Relaxed structures: amorphous In57Si25W18 oxide

A learned potential made each cell by melting and quenching, and DFT then relaxed it at 0 K.

A cell of the glass, with its volume free (In20O66Si9W6), relaxed in r2SCAN+rVV10:
101
Lattice="11.1721 0 0 0 11.1721 0 0 0 11.1721" pbc="T T T"
In 6.383 6.21 0.033
O 6.024 8.288 0.27
O 8.71 10.059 0.343
In 3.359 2.251 0.444
O 5.024 0.971 0.876
O 8.619 2.017 0.897
O 10.784 6.966 0.907
W 8.173 3.725 1.12
Si 3.616 4.981 1.088
O 11.091 1.035 1.309
O 7.855 5.892 1.434
In 1.417 7.787 1.409
O 5.001 5.677 1.525
O 2.357 5.924 1.527
Si 5.661 8.761 1.81
Si 8.339 9.949 1.933
O 2.673 0.825 1.996
O 3.228 3.662 2.03
O 6.693 10.05 2.046
O 4.233 9.409 2.136
O 0.908 9.627 2.298
W 1.015 0.228 2.41
In 9.514 6.625 2.463
O 9.685 4.416 2.618
O 7.179 3.703 2.655
O 8.798 8.606 2.698
In 4.743 0.169 2.826
O 6.129 7.687 2.937
O 8.902 11.127 2.886
In 6.506 5.64 3.133
In 1.764 4.721 3.272
O 6.55 1.272 3.504
O 1.007 6.933 3.545
O 9.323 2.173 3.985
O 0.71 0.805 4.051
Si 9.912 3.683 4.091
O 0.33 3.821 4.341
O 8.398 6.468 4.278
W 8.025 0.844 4.372
In 7.462 8.327 4.558
O 4.066 0.137 4.784
O 3.093 4.974 4.764
O 5.798 5.034 4.943
O 7.189 10.393 4.98
W 1.266 7.657 5.23
O 0.797 9.352 5.203
O 9.113 4.247 5.441
O 5.66 8.225 5.628
Si 4.348 4.634 5.655
O 9.494 11.073 5.69
O 2.899 7.561 5.838
In 0.421 0.142 6.024
O 7.613 1.768 5.971
O 4.736 3.089 6.004
In 7.089 3.826 6.117
In 5.273 10.159 6.096
O 8.939 8.414 6.186
In 9.326 6.224 6.323
O 0.201 6.722 6.29
In 3.627 1.456 6.472
Si 9.153 9.891 6.813
O 1.812 1.008 7.106
O 4.401 5.351 7.124
O 7.361 5.943 7.075
In 4.604 7.397 7.213
O 5.327 0.598 7.356
O 10.625 10.035 7.556
O 3.929 9.405 7.711
O 8.043 10.268 7.935
In 7.187 1.089 8.1
O 6.91 3.274 8.156
O 2.882 3.473 8.248
O 9.627 5.457 8.287
O 6.386 8.077 8.335
O 11.159 3.108 8.397
Si 7.073 6.609 8.522
O 1.507 9.069 8.562
In 4.911 3.895 8.906
In 9.04 3.63 8.99
Si 0.008 9.54 9.042
O 8.917 1.609 9.177
W 1.406 3.655 9.274
O 5.956 5.662 9.272
O 3.808 7.387 9.32
W 3.151 9.03 9.425
O 10.241 8.324 9.455
O 4.628 1.911 9.788
O 1.016 5.32 9.787
O 8.027 7 9.842
In 7.466 9.207 9.864
O 6.606 0.007 9.981
O 0.087 10.778 10.039
In 10.229 6.354 10.125
O 4.062 10.505 10.174
Si 5.157 0.51 10.463
O 1.523 2.54 10.699
In 9.73 0.681 10.846
O 3.723 4.355 10.762
O 9.452 4.437 10.953
O 2.325 8.713 11.029
O 6.815 3.911 11.137

A cell of the glass, with its volume free (In20O66Si9W6), relaxed in r2SCAN+rVV10:
101
Lattice="11.0333 0 0 0 11.0333 0 0 0 11.0333" pbc="T T T"
O 1.967 9.941 0.345
O 4.523 10.591 0.287
In 6.422 9.699 0.72
O 4.968 6.106 0.941
O 2.816 1.385 1.083
W 8.9 6.612 1.052
O 10.479 7.757 1.144
Si 3.097 10.797 1.097
In 5.862 4.273 1.274
O 10.327 5.323 1.302
O 8.011 8.217 1.281
In 9.764 9.687 1.315
In 10.44 1.849 1.351
O 6.798 2.417 1.387
O 7.758 5.23 1.417
W 2.537 3.181 1.54
In 1.146 6.556 1.585
O 7.871 10.726 1.88
Si 4.626 7.133 2.148
O 10.961 0.056 2.207
O 5.561 8.487 2.223
O 0.946 2.794 2.317
O 3.007 7.564 2.296
O 4.181 3.381 2.369
O 2.235 4.948 2.383
O 3.286 10.48 2.688
O 9.238 2.425 2.915
In 7.338 1.549 3.248
In 9.258 4.474 3.156
O 8.976 6.637 3.204
O 4.975 6.271 3.521
O 9.598 9.077 3.526
In 7.452 9.537 3.629
O 5.805 10.978 3.613
O 0.532 7.289 3.66
O 7.17 4.08 3.789
Si 4.272 10.611 3.993
In 3.388 4.905 4.117
Si 10.01 7.554 4.079
In 10.534 10.943 4.248
In 2.252 8.288 4.26
O 10.524 4.881 4.637
O 8.451 0.214 4.678
O 4.168 9.138 4.698
O 3.611 0.604 5.074
O 4.799 3.683 5.096
O 1.113 9.764 5.147
O 7.144 8.249 5.231
In 5.232 7.413 5.318
O 0.43 1.354 5.353
O 3.192 6.7 5.42
O 6.604 1.952 5.451
W 6.632 4.026 5.51
In 0.311 3.37 5.618
O 2.234 4.151 5.719
O 9.644 7.685 5.671
O 6.317 5.713 5.966
In 4.553 1.989 6.35
O 8.339 3.793 6.255
In 1.816 0.205 6.41
Si 8.301 8.243 6.448
In 7.808 0.636 6.752
In 2.681 5.616 7.115
O 8.237 9.686 7.099
O 2.712 1.816 7.346
O 5.889 3.488 7.45
O 5.039 7.961 7.384
O 10.54 3.171 7.526
O 5.67 0.571 7.655
Si 8.987 3.429 7.732
O 8.013 7.158 7.66
O 9.871 0.571 7.836
O 1.848 7.344 8.079
O 8.056 2.212 8.306
O 1.11 10.332 8.411
O 3.816 4.472 8.551
O 1.246 4.884 8.585
O 10.42 6.741 8.584
O 8.669 4.716 8.678
Si 8.889 6.312 8.734
Si 5.418 4.257 8.787
O 3.831 9.971 8.825
O 6.025 5.797 8.946
In 2.183 2.999 8.99
Si 0.89 6.394 9.048
W 5.406 7.515 9.055
W 4.927 0.267 9.316
W 10.797 0.282 9.278
O 4.024 1.722 9.635
In 2.193 8.846 9.64
O 0.885 1.609 9.871
O 3.908 7.526 9.945
O 6.478 8.668 9.88
O 6.606 0.254 10.153
O 5.96 3.59 10.167
O 8.524 6.667 10.275
O 10.107 10.001 10.296
In 7.528 2.12 10.444
O 1.304 6.936 10.515
O 9.506 1.533 10.615
O 2.403 3.84 10.949

A cell of the glass, with its volume free (In20O67Si8W7), relaxed in r2SCAN+rVV10:
102
Lattice="11.0071 0 0 0 11.0071 0 0 0 11.0071" pbc="T T T"
O 1.676 9.039 0.086
O 6.401 9.205 0.112
O 5.249 0.347 0.51
O 4.698 3.145 0.692
O 1.345 4.57 0.822
O 7.002 6.774 0.937
O 9.315 10.022 0.88
O 2.21 0.299 1.021
O 7.324 1.835 0.964
O 3.97 9.184 1.141
Si 2.401 9.674 1.387
O 10.533 2.317 1.519
In 4.918 6.762 1.691
In 9.056 0.784 1.769
In 8.644 5.751 1.788
O 2.806 6.428 2.001
W 5.678 10.121 1.982
O 7.435 4.147 2.228
W 1.539 5.299 2.524
O 7.255 10.669 2.496
O 10.643 5.423 2.597
O 5.866 8.394 2.735
O 1.87 9.391 2.883
In 0.719 2.036 3.19
O 2.183 3.703 3.199
O 4.644 10.856 3.228
O 5.287 5.455 3.268
O 10.335 0.375 3.522
O 8.58 6.891 3.503
O 8.048 1.9 3.745
W 6.887 3.281 3.688
O 5.213 2.637 3.828
O 2.308 1.164 4.345
O 1.352 6.053 4.261
In 7.162 8.091 4.409
O 3.868 7.351 4.479
In 0.756 10.206 4.451
In 10.249 6.351 4.598
Si 4.819 6.088 4.681
In 3.38 2.957 4.892
O 10.729 2.564 5.047
O 7.32 4.192 5.129
O 0.077 8.252 5.138
In 3.957 10.859 5.203
In 9.233 0.997 5.324
In 2.134 7.724 5.415
O 8.228 9.507 5.422
O 6.128 6.628 5.531
O 5.694 9.595 5.519
O 4.288 4.824 5.637
O 2.332 9.835 6.003
O 1.846 3.902 6.123
O 7.328 0.832 6.323
O 10.34 4.895 6.255
O 10.631 10.707 6.292
O 8.884 6.911 6.389
O 4.187 1.583 6.515
W 0.315 3.104 6.822
In 9.809 8.801 6.826
In 6.309 5.027 6.904
W 6.865 10.201 6.873
O 9.35 2.363 7.183
O 1.198 1.631 7.253
Si 9.355 5.653 7.309
O 1.994 7.013 7.286
O 6.22 2.97 7.479
In 2.877 5.167 7.469
In 1.243 10.676 7.814
Si 4.756 2.299 7.895
O 8.141 4.726 7.87
O 8.099 9.408 7.935
O 5.486 10.244 8.027
O 4.817 5.89 8.078
O 3.715 3.43 8.395
W 8.069 2.584 8.546
O 0.203 3.766 8.493
O 0.246 8.962 8.508
O 10.124 6.294 8.571
O 7.544 0.986 8.978
O 5.02 1.47 9.299
O 2.196 5.492 9.419
Si 4.882 6.769 9.427
O 6.417 7.295 9.408
In 1.763 7.523 9.386
O 3.881 8.067 9.391
O 2.802 10.994 9.368
O 0.366 0.407 9.903
O 9.22 2.756 9.857
O 6.73 3.416 9.873
In 4.618 10.011 9.912
Si 9.859 6.539 10.141
O 8.757 7.762 10.314
Si 1.847 0.781 10.483
O 1.918 2.404 10.482
In 3.195 4.109 10.505
In 10.644 9.47 10.563
In 10.974 3.402 10.731
O 0.146 7.233 10.74
Si 7.187 7.843 10.73
O 4.574 5.898 10.79
W 5.932 2.141 10.901
O 9.471 5.195 10.948

A cell of the glass, with its volume free (In20O66Si9W6), relaxed in r2SCAN+rVV10:
101
Lattice="11.1639 0 0 0 11.1639 0 0 0 11.1639" pbc="T T T"
In 7.07 10.001 0.156
O 3.419 2.545 0.437
O 6.04 2.953 0.403
O 5.93 5.596 0.397
In 1.656 7.327 0.477
O 0.49 0.256 0.642
O 10.873 6.872 0.598
O 8.497 5.812 0.691
Si 4.847 1.962 0.839
Si 7.095 6.664 0.82
O 8.557 0.15 1.117
O 3.426 10.379 1.275
W 9.187 1.763 1.533
O 3.178 6.373 1.604
O 0.986 8.735 1.877
O 6.396 9.841 2.07
O 7.916 2.733 2.31
In 1.657 10.706 2.334
O 4.957 1.638 2.408
O 1.932 4.15 2.354
O 6.844 7.095 2.36
O 9.137 8.303 2.53
O 10.54 1.822 2.691
W 3.148 5.283 3.039
W 10.791 8.425 3.201
O 2.077 1.218 3.431
O 4.811 4.595 3.417
O 0.321 6.708 3.379
W 7.196 8.68 3.386
In 4.81 10.887 3.399
O 11.142 10.162 3.616
In 6.308 2.676 3.705
In 0.892 2.869 3.775
O 2.954 9.872 4.042
O 5.497 8.944 4.134
O 8.185 9.953 4.147
O 6.422 0.746 4.318
O 3.05 6.628 4.304
O 10.394 4.062 4.7
O 2.14 4.327 4.785
O 7.532 7.527 4.9
O 7.442 4.054 4.968
In 1.008 6.136 5.215
O 10.631 8.254 5.159
In 2.107 0.256 5.304
In 3.737 8.427 5.392
O 8.901 1.805 5.475
O 5.085 2.938 5.536
O 4.091 0.52 5.585
In 5.361 5.007 5.604
In 7.602 0.055 5.807
W 9.066 3.651 5.815
O 0.959 1.964 5.914
O 5.312 7.086 6.062
O 1.758 7.905 6.283
Si 6.734 7.909 6.262
Si 0.374 8.791 6.416
Si 4.745 1.676 6.515
O 6.477 9.496 6.487
O 0.733 10.374 6.479
In 10.523 0.892 6.885
In 2.021 3.633 6.881
O 9.002 5.103 6.892
O 0.614 5.246 6.984
O 9.105 10.592 7.098
O 3.635 5.019 7.186
O 5.998 0.984 7.312
O 3.817 9.35 7.339
O 9.788 2.797 7.52
O 6.137 4.966 7.547
O 3.585 2.173 7.579
O 7.612 7.575 7.585
O 10.822 8.285 7.785
In 5.531 10.27 8.203
Si 4.733 5.301 8.353
In 7.862 5.742 8.491
In 0.207 6.374 8.612
In 8.886 9.049 8.553
O 1.46 3.42 8.923
In 3.257 8.125 8.888
O 0.216 0.873 8.952
O 4.794 6.765 8.971
O 7.291 10.214 9.323
In 10.654 3.008 9.391
O 9.316 7.02 9.54
In 3.095 2.454 9.614
O 4.74 4.182 9.612
O 1.967 6.69 9.666
O 7.456 4.274 9.815
O 2.665 0.363 10.029
O 10.466 4.963 10.017
O 4.483 9.543 10.028
O 10.177 9.882 10.083
O 1.669 9.221 10.209
W 0.582 10.706 10.193
Si 6.09 4.27 10.641
Si 9.752 6.156 10.917
Si 3.813 10.733 10.916
O 7.185 7.952 11.04
O 5.138 0.587 11.081
O 9.703 2.509 11.161

A cell of the glass, with its volume free (In20O66Si9W6), relaxed in r2SCAN+rVV10:
101
Lattice="11.0762 0 0 0 11.0762 0 0 0 11.0762" pbc="T T T"
W 2.3 4.979 0.047
O 8.203 8.911 0.061
In 10.856 2.325 0.376
O 6.273 3.237 0.445
In 4.157 10.059 0.578
O 3.564 0.928 0.653
O 1.1 3.892 0.826
O 8.22 0.67 0.983
O 10.643 9.631 1.037
O 2.854 6.155 1.29
O 7.883 6.779 1.311
In 9.894 7.699 1.262
W 7.592 10.062 1.253
O 5.94 9.504 1.616
O 9.37 3.426 1.673
Si 5.675 3.733 1.84
O 5.772 5.37 1.936
Si 3.836 1.538 2.098
O 4.175 3.138 2.147
O 3.414 9.013 2.229
O 0.07 1.461 2.295
Si 7.033 6.22 2.591
O 5.049 0.71 2.811
O 8.425 9.634 2.815
In 3.797 7.069 2.948
O 2.578 1.106 3.082
O 6.601 3.186 3.104
O 10.315 7.236 3.206
W 8.639 3.434 3.263
O 8.049 5.216 3.371
In 9.9 0.026 3.497
Si 1.175 1.82 3.458
O 8.356 1.606 3.588
O 6.397 7.26 3.654
In 4.138 10.089 3.882
O 1.509 3.282 4.041
O 0.325 9.552 3.984
O 4.169 5.429 4.149
In 6.269 1.455 4.436
O 9.877 3.634 4.515
O 0.361 1.099 4.73
W 10.827 7.995 4.784
O 3.864 8.145 4.77
O 5.967 10.48 4.912
In 3.179 4.019 5.221
O 4.46 2.353 5.279
O 1.06 6.916 5.302
In 7.475 9.1 5.269
O 8.937 10.694 5.312
In 5.519 6.235 5.548
O 9.162 7.785 5.653
O 3.249 10.653 5.797
In 0.25 3.062 5.96
In 1.175 10.753 6.138
O 6.667 4.653 6.178
O 7.217 2.035 6.283
O 1.59 4.45 6.531
O 6.126 7.972 6.481
O 0.083 9.084 6.452
In 4.283 8.929 6.659
O 1.86 1.784 6.864
In 8.894 0.78 7.025
In 4.033 1.357 7.032
O 3.938 5.569 7.021
Si 6.721 3.366 7.111
O 9.728 2.807 7.292
In 1.845 6.299 7.351
O 7.951 9.817 7.549
O 10.948 0.613 7.667
O 5.188 10.687 7.732
In 9.696 8.572 7.837
O 5.307 2.988 7.895
O 2.784 8.105 7.899
O 0.057 7.005 8.252
O 1.96 10.442 8.339
O 7.661 3.686 8.463
W 1.373 1.261 8.738
Si 9.268 3.452 8.709
O 7.643 0.822 8.774
In 4.613 4.743 8.831
W 6.58 10.263 8.807
O 3.144 1.534 8.954
O 10.148 4.736 9.009
O 8.811 6.984 9.148
Si 2.484 9.136 9.152
O 6.399 8.578 9.254
Si 10.276 6.28 9.432
O 0.774 2.748 9.489
O 1.991 5.733 9.531
O 10.06 9.716 9.479
O 3.916 9.309 9.835
O 9.268 2.552 10.085
O 5.47 5.972 10.112
O 1.377 8.917 10.32
In 7.147 6.945 10.357
O 0.612 0.445 10.489
In 7.315 1.865 10.547
O 3.637 3.942 10.604
Si 0.09 9.93 10.601
O 6.252 10.913 10.558
O 10.711 6.428 10.975

A cell of the glass, with its volume free (In20O67Si8W7), relaxed in r2SCAN+rVV10:
102
Lattice="10.9556 0 0 0 10.9556 0 0 0 10.9556" pbc="T T T"
O 10.005 5.757 0.124
Si 8.71 6.792 0.135
O 2.51 4.556 0.184
In 3.314 10.265 0.268
O 10.933 3.045 0.362
O 4.879 0.915 0.498
O 5.377 3.707 0.457
O 8.163 3.67 0.695
Si 5.978 5.288 0.715
In 3.493 2.655 0.782
O 4.552 6.169 0.847
O 2.233 1.037 0.863
O 7.367 6.301 0.931
O 9.246 8.136 0.854
O 1.943 6.936 1.062
O 9.485 1.103 1.169
O 7.211 10.68 1.234
In 0.736 5.093 1.253
In 0.454 0.127 1.381
Si 5.679 0.13 1.659
W 9.392 2.968 1.66
O 1.857 9.49 1.771
O 4.634 9.847 1.991
Si 1.64 7.957 2.269
O 6.103 4.908 2.405
Si 9.654 8.339 2.427
O 10 9.908 2.584
O 10.222 4.255 2.668
O 0.119 7.555 2.71
In 8.354 0.191 2.922
O 3.894 3.034 2.898
O 5.97 0.987 3.01
O 1.814 5.107 3.015
In 3.872 5.943 3.028
O 8.319 2.357 3.07
O 0.58 1.11 3.233
In 6.191 3.03 3.241
O 8.446 7.869 3.342
In 7.317 6.233 3.548
O 2.737 7.782 3.475
In 3.54 9.825 3.801
O 5.469 7.092 3.89
O 3.151 0.933 4.531
In 0.514 4.692 4.627
O 7.272 4.381 4.652
O 3.882 4.7 4.75
O 7.743 10.539 4.697
W 3.51 2.818 4.775
O 1.592 9.923 4.772
O 1.584 2.723 4.891
W 1.049 0.757 4.951
O 9.384 5.826 5.044
O 5.292 2.336 5.108
O 5.015 9.861 5.203
O 10.263 8.404 5.367
O 10.343 0.525 5.49
O 10.075 3.407 5.578
In 6.213 0.587 5.704
In 5.519 7.978 5.771
W 8.415 3.859 6.018
O 1.595 5.808 6.001
Si 9.417 7.127 6.021
In 1.29 7.901 6.039
In 9.034 9.952 6.171
O 7.72 2.281 6.324
O 7.935 7.706 6.436
O 3.371 7.729 6.499
O 3.348 3.162 6.667
O 5.608 6.171 6.744
In 3.613 5.425 6.754
O 1.603 0.637 6.93
O 10.401 6.936 7.297
O 7.418 10.592 7.271
O 8.379 4.876 7.536
O 5.065 0.389 7.658
O 5.704 3.793 7.703
O 1.404 9.04 7.888
O 10.138 10.374 7.925
In 3.227 1.512 8.009
O 5.623 8.717 7.968
In 6.976 6.479 8.189
Si 6.186 10.258 8.247
In 3.52 8.812 8.253
W 0.763 10.636 8.637
O 10.939 3.845 8.776
O 3.852 5.657 8.926
In 10.346 5.745 8.902
O 1.171 1.574 9.216
O 2.918 10.62 9.173
W 5.703 3.423 9.397
O 9.599 1.575 9.5
O 4.001 2.676 9.543
O 1.385 6.44 9.508
O 8.496 6.997 9.49
O 6.934 2.189 9.559
Si 10.86 2.541 9.678
O 6.645 10.255 9.765
O 6.328 5.214 9.919
W 2.95 6.289 10.349
O 3.487 8.133 10.253
O 0.414 10.201 10.344
In 8.071 0.59 10.375
